Relaxed crystal structures

TmCuIn2 (I4/mmm), relaxed in r2SCAN:
{"group": "I4/mmm", "cell": {"a": 4.541, "c": 16.044}, "sites": [["Tm", "4e", 0, 0, 0.1384], ["Cu", "4d", 0, 0.5, 0.25], ["In", "4c", 0, 0.5, 0], ["In", "4e", 0, 0, 0.3458]]}

ZrCuCd2 (I4/mmm), relaxed in r2SCAN:
{"group": "I4/mmm", "cell": {"a": 4.433, "c": 15.13}, "sites": [["Zr", "4e", 0, 0, 0.1463], ["Cu", "4d", 0, 0.5, 0.25], ["Cd", "4c", 0, 0.5, 0], ["Cd", "4e", 0, 0, 0.3588]]}

ScCuCd2 (I4/mmm), relaxed in r2SCAN:
{"group": "I4/mmm", "cell": {"a": 4.49, "c": 14.822}, "sites": [["Sc", "4e", 0, 0, 0.1455], ["Cu", "4d", 0, 0.5, 0.25], ["Cd", "4c", 0, 0.5, 0], ["Cd", "4e", 0, 0, 0.3563]]}

HfCuCd2 (I4/mmm), relaxed in r2SCAN:
{"group": "I4/mmm", "cell": {"a": 4.406, "c": 15.026}, "sites": [["Hf", "4e", 0, 0, 0.1457], ["Cu", "4d", 0, 0.5, 0.25], ["Cd", "4c", 0, 0.5, 0], ["Cd", "4e", 0, 0, 0.3586]]}
